Relaxed surfaces of WTc4Si3 (I4/mcm)

Miller indices refer to the conventional cell with roughly a = 9.4 Å, c = 4.8 Å. A slab's termination, or an adsorbate's site, needn't be the most stable one. Unless it was free, the lattice is the bulk crystal's, which may come from another functional.

A (101) slab (18 Si, 24 Tc and 6 W atoms), relaxed in r2SCAN:
48
Lattice="7.0856 0 0 0.8432 7.0352 0 0 0 27.1253" pbc="T T F"
Si 5.037 2.438 7.808
Tc 3.548 0.442 7.954
Si 1.119 1.151 7.975
Si 0.575 4.699 8.044
W 5.107 4.913 8.054
Tc 2.639 3.139 8.25
Tc 5.977 0.19 8.397
Tc 2.563 5.847 8.893
Tc 6.932 2.713 9.609
W 4.418 3.836 10.169
Si 4.745 6.4 10.169
Si 0.397 0.412 10.295
Tc 2.655 1.479 10.327
Tc 6.992 5.341 10.446
Si 1.799 3.8 10.582
Tc 5.196 1.172 11.107
Tc 2.658 5.87 11.632
Si 6.144 3.29 12.062
Tc 0.915 1.783 12.35
W 3.543 3.15 12.463
Si 7.498 6.662 12.473
Tc 5.236 5.532 12.687
Si 3.085 0.562 12.867
Tc 0.945 4.317 13.279
Tc 5.298 1.222 13.846
Si 3.158 4.977 14.259
Tc 1.006 0.007 14.438
W 2.699 2.389 14.662
Si 6.673 5.912 14.652
Tc 5.327 3.755 14.776
Si 7.184 2.248 15.063
Tc 4.427 6.704 15.493
Tc 1.046 4.366 16.018
Si 4.443 1.739 16.543
Tc 6.336 0.197 16.68
Tc 3.588 4.06 16.798
Si 5.845 5.126 16.83
W 1.824 1.702 16.956
Si 2.341 6.174 16.957
Tc 6.396 2.826 17.516
Tc 4.523 6.727 18.233
Tc 7.351 5.349 18.728
Tc 3.604 2.399 18.876
W 1.135 0.626 19.071
Si 5.667 0.84 19.081
Si 5.123 4.388 19.15
Tc 2.694 5.097 19.171
Si 1.205 3.101 19.317

A (100) slab (18 Si, 24 Tc and 6 W atoms), relaxed in r2SCAN:
48
Lattice="4.8887 0 0 0 9.4053 0 0 0 29.3757" pbc="T T F"
Tc 2.444 0.684 7.817
Tc 0 8.721 7.817
Si 0 1.71 8.262
Si 2.444 7.695 8.262
Tc 2.444 2.574 9.356
Tc 0 6.831 9.356
Si 1.222 4.703 9.782
Si 3.667 4.703 9.782
W 1.222 0 10.078
W 3.667 0 10.078
Tc 0 2.61 10.611
Tc 2.444 6.795 10.611
Si 2.444 1.651 11.658
Si 0 7.754 11.658
Tc 2.444 4.058 12.002
Tc 0 5.347 12.002
Tc 0 0.725 12.618
Tc 2.444 8.68 12.618
Si 0 3.091 13.051
Si 2.444 6.314 13.051
Tc 2.444 2.095 13.986
Tc 0 7.31 13.986
Si 1.222 0 14.688
Si 3.667 0 14.688
W 1.222 4.703 14.688
W 3.667 4.703 14.688
Tc 0 2.095 15.39
Tc 2.444 7.31 15.39
Si 2.444 3.091 16.324
Si 0 6.314 16.324
Tc 2.444 0.725 16.758
Tc 0 8.68 16.758
Tc 0 4.058 17.374
Tc 2.444 5.347 17.374
Si 0 1.651 17.718
Si 2.444 7.754 17.718
Tc 2.444 2.61 18.765
Tc 0 6.795 18.765
W 1.222 0 19.297
W 3.667 0 19.297
Si 1.222 4.703 19.594
Si 3.667 4.703 19.594
Tc 0 2.574 20.019
Tc 2.444 6.831 20.019
Si 2.444 1.71 21.113
Si 0 7.695 21.113
Tc 0 0.684 21.559
Tc 2.444 8.721 21.559

A (110) slab (12 Si, 16 Tc and 4 W atoms), relaxed in r2SCAN:
32
Lattice="4.8887 0 0 2.4444 6.6506 0 0 0 28.0412" pbc="T T F"
Si 1.222 0 7.571
Si 4.889 3.325 8.352
Tc 2.416 2.002 8.562
Tc 2.473 4.649 8.562
Tc 4.738 1.061 9.27
Tc 5.04 5.59 9.27
Si 2.46 1.011 10.722
Si 2.428 5.64 10.722
W 1.211 3.265 10.767
W 3.677 3.386 10.767
Tc 4.873 0.976 11.981
Tc 4.904 5.675 11.981
Si 4.889 3.325 13.038
Tc 2.451 1.923 13.06
Tc 2.438 4.727 13.06
Si 1.222 0 14.007
Si 3.667 0 14.034
Tc 4.895 1.923 14.981
Si 2.444 3.325 15.003
Tc 4.882 4.727 14.981
Tc 2.429 0.976 16.06
Tc 2.46 5.675 16.06
Si 4.905 1.011 17.319
W 3.656 3.265 17.275
W 6.122 3.386 17.275
Si 4.873 5.64 17.319
Tc 2.293 1.061 18.772
Tc 2.595 5.59 18.772
Tc 4.86 2.002 19.479
Tc 4.917 4.649 19.479
Si 2.444 3.325 19.689
Si 3.667 0 20.47

A (001) slab (30 Si, 40 Tc and 10 W atoms), relaxed in r2SCAN:
80
Lattice="9.4053 0 0 0 9.4053 0 0 0 26.9618" pbc="T T F"
W 0 4.703 7.449
Si 0 0 7.457
Si 7.698 3.054 8.435
Si 1.708 6.352 8.435
Si 3.06 1.672 8.638
Tc 0.59 2.123 8.58
Tc 8.815 7.282 8.58
Si 6.345 7.734 8.638
Tc 7.368 0.609 8.79
Tc 2.508 4.028 8.821
Tc 6.897 5.378 8.821
Tc 2.038 8.797 8.79
Tc 5.371 2.566 8.898
Tc 4.034 6.84 8.898
W 4.703 0 9.598
Si 4.703 4.703 9.649
Si 0 0 9.849
W 0 4.703 9.783
Si 6.299 1.613 11.016
Tc 8.724 2.106 11.023
Si 1.611 3.099 11.034
Si 7.794 6.306 11.034
Tc 0.681 7.299 11.023
Si 3.106 7.793 11.016
Tc 2.096 0.707 11.066
Tc 3.939 2.593 11.125
Tc 6.808 3.969 11.119
Tc 2.598 5.436 11.119
Tc 5.467 6.812 11.125
Tc 7.31 8.698 11.066
W 4.703 0 12.18
Si 4.703 4.703 12.242
Si 0 0 12.266
W 0 4.703 12.271
Tc 7.312 0.648 13.481
Si 3.085 1.617 13.481
Tc 0.642 2.075 13.481
Tc 5.38 2.596 13.481
Si 7.769 3.067 13.481
Tc 2.605 4.015 13.481
Tc 6.801 5.39 13.481
Si 1.636 6.339 13.481
Tc 4.025 6.81 13.481
Tc 8.763 7.331 13.481
Si 6.32 7.788 13.481
Tc 2.093 8.757 13.481
Si 0 0 14.696
W 0 4.703 14.691
Si 4.703 4.703 14.72
W 4.703 0 14.782
Tc 3.939 2.593 15.837
Tc 6.808 3.969 15.842
Tc 2.598 5.436 15.842
Tc 5.467 6.812 15.837
Tc 2.096 0.707 15.896
Si 6.299 1.613 15.946
Tc 8.724 2.106 15.939
Si 1.611 3.099 15.928
Si 7.794 6.306 15.928
Tc 0.681 7.299 15.939
Si 3.106 7.793 15.946
Tc 7.31 8.698 15.896
Si 0 0 17.113
W 0 4.703 17.179
Si 4.703 4.703 17.313
W 4.703 0 17.364
Tc 5.371 2.566 18.064
Tc 2.508 4.028 18.141
Tc 6.897 5.378 18.141
Tc 4.034 6.84 18.064
Tc 7.368 0.609 18.172
Tc 2.038 8.797 18.172
Si 3.06 1.672 18.323
Si 6.345 7.734 18.323
Tc 0.59 2.123 18.382
Tc 8.815 7.282 18.382
Si 7.698 3.054 18.527
Si 1.708 6.352 18.527
Si 0 0 19.505
W 0 4.703 19.513

A (211) slab (24 Si, 32 Tc and 8 W atoms), relaxed in r2SCAN:
64
Lattice="7.0856 0 0 -2.5297 9.571 0 0 0 27.6323" pbc="T T F"
Si 3.055 4.97 7.464
Tc 1.007 3.731 7.872
Si 5.904 2.371 8.189
Si -1.142 7.09 8.162
W 3.321 1.933 8.265
Tc 5.193 4.812 8.667
Tc 1.106 6.159 8.847
Tc 0.087 9.152 8.929
Tc 3.443 6.757 9.334
Tc 0.832 1.629 9.41
Tc 5.168 0.266 9.57
Si -2.225 8.772 9.555
W 2.754 3.841 9.765
Si 0.062 4.263 10.12
Tc 5.32 2.753 10.602
Tc -0.784 6.827 10.712
Si 1.4 8.073 10.651
Si 3.075 1.557 10.79
Si 4.474 5.295 11.104
Si 6.678 0.779 11.415
W 1.878 5.561 11.425
Tc 3.636 7.933 11.758
Tc -0.713 9.332 11.752
Tc 0.994 2.765 11.898
Tc 4.417 0.457 12.453
Tc -0.751 4.91 12.643
Tc 3.566 3.581 12.71
Si 5.81 2.462 13.014
W 1.043 7.21 13.071
Si -1.555 7.478 13.227
Tc 0.112 0.476 13.838
Si 2.256 1.832 13.77
Tc 3.6 6.123 13.794
Si 1.457 4.768 13.862
Si 2.738 8.693 14.405
Si 4.988 4.138 14.618
W 0.14 8.961 14.561
Tc 0.146 3.019 14.922
Tc 4.463 1.689 14.99
Tc -0.704 6.143 15.179
Tc 2.718 3.834 15.734
Tc 1.896 6.839 15.881
Tc 4.633 8.238 15.874
W 1.835 1.039 16.208
Si 4.12 5.821 16.218
Si 6.324 1.304 16.529
Si 0.637 5.043 16.842
Tc 1.967 9.344 16.921
Tc 5.478 3.846 17.03
Si -0.218 8.098 16.982
Si 3.65 2.336 17.512
W 0.959 2.759 17.868
Tc -1.455 6.334 18.062
Si 3.408 7.399 18.077
Tc 2.88 4.971 18.223
Tc -2.26 9.414 18.299
Tc 1.096 7.019 18.703
Tc 2.606 0.441 18.786
Tc 5.605 1.787 18.966
Si 4.895 4.228 19.444
W 0.391 4.667 19.367
Si 2.325 9.08 19.471
Tc 2.705 2.868 19.76
Si 0.657 1.629 20.168

A (112) slab (30 Si, 40 Tc and 10 W atoms), relaxed in r2SCAN:
80
Lattice="7.0856 0 0 0 13.3012 0 0 0 27.1552" pbc="T T F"
Tc 3.554 12.379 7.745
Si 1.263 13.282 7.786
Si 4.793 1.19 8.152
Tc 6.093 12.46 8.52
Si 2.133 3.377 8.753
W 4.203 10.191 8.826
Tc 0.027 1.997 8.855
Si 6.79 10.009 8.89
W 4.612 3.565 8.964
Tc 7.035 4.453 9.113
Tc 1.713 11.33 9.395
Tc 1.767 8.701 9.595
Tc 2.69 1.074 9.714
Tc 2.561 5.575 9.84
Si 3.971 7.673 9.816
Si 0.362 6.727 9.99
Si 0.5 0.036 10.173
Si 3.962 12.322 10.215
Tc 5.302 0.981 10.641
Tc 5.211 5.694 10.608
Tc 6.072 8.581 10.926
Tc 6.157 11.374 10.991
Si 6.077 3.309 11.106
W 3.505 3.31 11.167
W 3.577 9.922 11.21
Tc 0.941 2.002 11.683
Tc 0.906 4.658 11.729
Si 0.92 9.952 11.667
Tc 1.872 12.285 11.883
Tc 1.862 7.644 12.016
Si 3.147 1.006 12.335
Si 3.112 5.606 12.378
Si 6.655 6.672 12.404
Si 6.688 0.009 12.454
Tc 4.36 7.671 12.932
Tc 4.393 12.295 12.939
Si 5.336 9.965 13.135
Tc 5.287 4.738 13.206
Tc 5.273 1.948 13.268
W 2.705 3.285 13.584
W 2.694 10.016 13.571
Tc 0.112 8.564 13.949
Tc 0.127 11.353 13.887
Si 0.063 3.336 14.02
Tc 1.006 1.006 14.216
Tc 1.039 5.63 14.223
Si 5.796 13.292 14.701
Si 5.829 6.629 14.751
Si 2.287 7.695 14.777
Si 2.252 12.295 14.82
Tc 3.537 5.658 15.139
Tc 3.527 1.017 15.272
Tc 4.493 8.643 15.426
Si 4.479 3.349 15.488
Tc 4.458 11.3 15.472
W 1.822 3.379 15.945
W 1.894 9.992 15.988
Si 6.408 9.992 16.049
Tc 6.328 1.927 16.164
Tc 6.413 4.72 16.229
Tc 0.188 7.607 16.547
Tc 0.097 12.32 16.514
Si 1.437 0.979 16.941
Si 4.899 13.265 16.982
Si 5.037 6.574 17.165
Si 1.428 5.628 17.34
Tc 2.838 7.727 17.316
Tc 2.709 12.227 17.441
Tc 3.632 4.6 17.56
Tc 3.686 1.971 17.76
Tc 5.45 8.848 18.042
W 0.787 9.736 18.191
W 1.196 3.11 18.329
Si 5.694 3.293 18.265
Tc 5.372 11.304 18.3
Si 3.266 9.924 18.402
Tc 6.392 0.841 18.635
Si 0.606 12.111 19.004
Si 4.136 0.019 19.369
Tc 1.845 0.922 19.41

A (111) slab (36 Si, 48 Tc and 12 W atoms), relaxed in r2SCAN:
96
Lattice="10.6 0 0 -2.2547 10.3574 0 0 0 26.557" pbc="T T F"
Si 4.812 6.03 7.643
Si 3.896 9.676 8.022
Si 7.053 3.016 8.175
Si 0.463 8.105 8.168
W 1.708 2.802 8.311
Tc 4.627 3.647 8.335
Tc 9.493 3.647 8.256
Tc 0.397 5.553 8.296
Tc 1.622 0.003 8.435
W 6.116 8.104 8.371
Tc 2.859 7.56 8.647
Tc 7.996 0.762 8.719
Si 3.659 1.372 8.717
Si 2.733 5.117 8.692
Tc 6.935 5.43 8.927
Tc 8.627 7.636 8.96
Si -0.307 1.571 9.186
Tc 5.805 1.288 9.86
Tc 1.895 9.663 9.915
Si 9.096 5.492 9.993
Tc 4.581 5.991 10.132
Tc 7.598 9.765 10.078
Si 5.886 3.748 10.319
W 0.747 3.828 10.325
W 4.797 8.914 10.302
Si -0.509 8.998 10.342
Tc 8.307 3.178 10.524
Tc 0.58 6.772 10.567
Tc 3.397 3.244 10.7
Tc 1.74 1.166 10.771
Si 6.716 7.359 10.757
Si 2.744 7.623 11.239
Si 7.884 0.896 11.305
Tc 7.102 5.28 11.896
Tc 8.868 7.458 11.897
Si 3.779 1.257 12.069
Tc 10.075 1.804 12.071
Tc 2.291 5.391 12.138
W 3.572 9.917 12.245
W -0.565 4.715 12.284
Si 4.708 4.705 12.28
Si -1.68 9.899 12.306
Tc 5.949 2.453 12.398
Tc 0.775 9.229 12.417
Tc 6.525 9.377 12.639
Tc 4.747 7.188 12.705
Si 1.412 3.149 12.837
Si 8.024 3.378 13.276
Si 0.321 6.979 13.281
Si 6.933 7.208 13.72
Tc 1.821 0.981 13.918
Tc 3.598 3.17 13.852
Tc 7.57 1.129 14.14
Tc 2.396 7.904 14.159
W 4.773 0.44 14.312
Si 10.025 0.459 14.251
W 8.91 5.643 14.272
Si 3.637 5.653 14.277
Tc 6.055 4.967 14.419
Tc -1.729 8.554 14.486
Si 4.566 9.101 14.488
Tc -0.523 2.9 14.66
Tc 1.243 5.077 14.661
Si 5.602 2.734 15.318
Si 0.462 9.461 15.251
Si 1.63 2.999 15.8
Tc 6.605 9.191 15.786
Tc 4.948 7.113 15.857
Tc 7.766 3.585 15.99
Tc 0.038 7.18 16.033
Si 8.855 1.36 16.215
W 7.599 6.53 16.232
Si 2.459 6.61 16.238
W 3.548 1.444 16.255
Tc 3.765 4.366 16.425
Tc 0.747 0.592 16.479
Tc 6.45 0.694 16.642
Si -0.75 4.866 16.564
Tc 2.541 9.069 16.697
Si 8.653 8.787 17.371
Tc -0.282 2.721 17.597
Tc 1.41 4.928 17.63
Si 4.686 8.985 17.84
Tc 0.35 9.595 17.838
Tc 5.486 2.798 17.91
Si 5.613 5.241 17.865
Tc 6.723 10.354 18.122
W 2.229 2.253 18.186
Tc 3.718 6.71 18.222
W 6.637 7.556 18.246
Tc 7.948 4.804 18.261
Tc -1.148 6.71 18.301
Si 7.882 2.253 18.389
Si 1.292 7.342 18.382
Si 4.45 0.682 18.535
Si 3.533 4.327 18.914
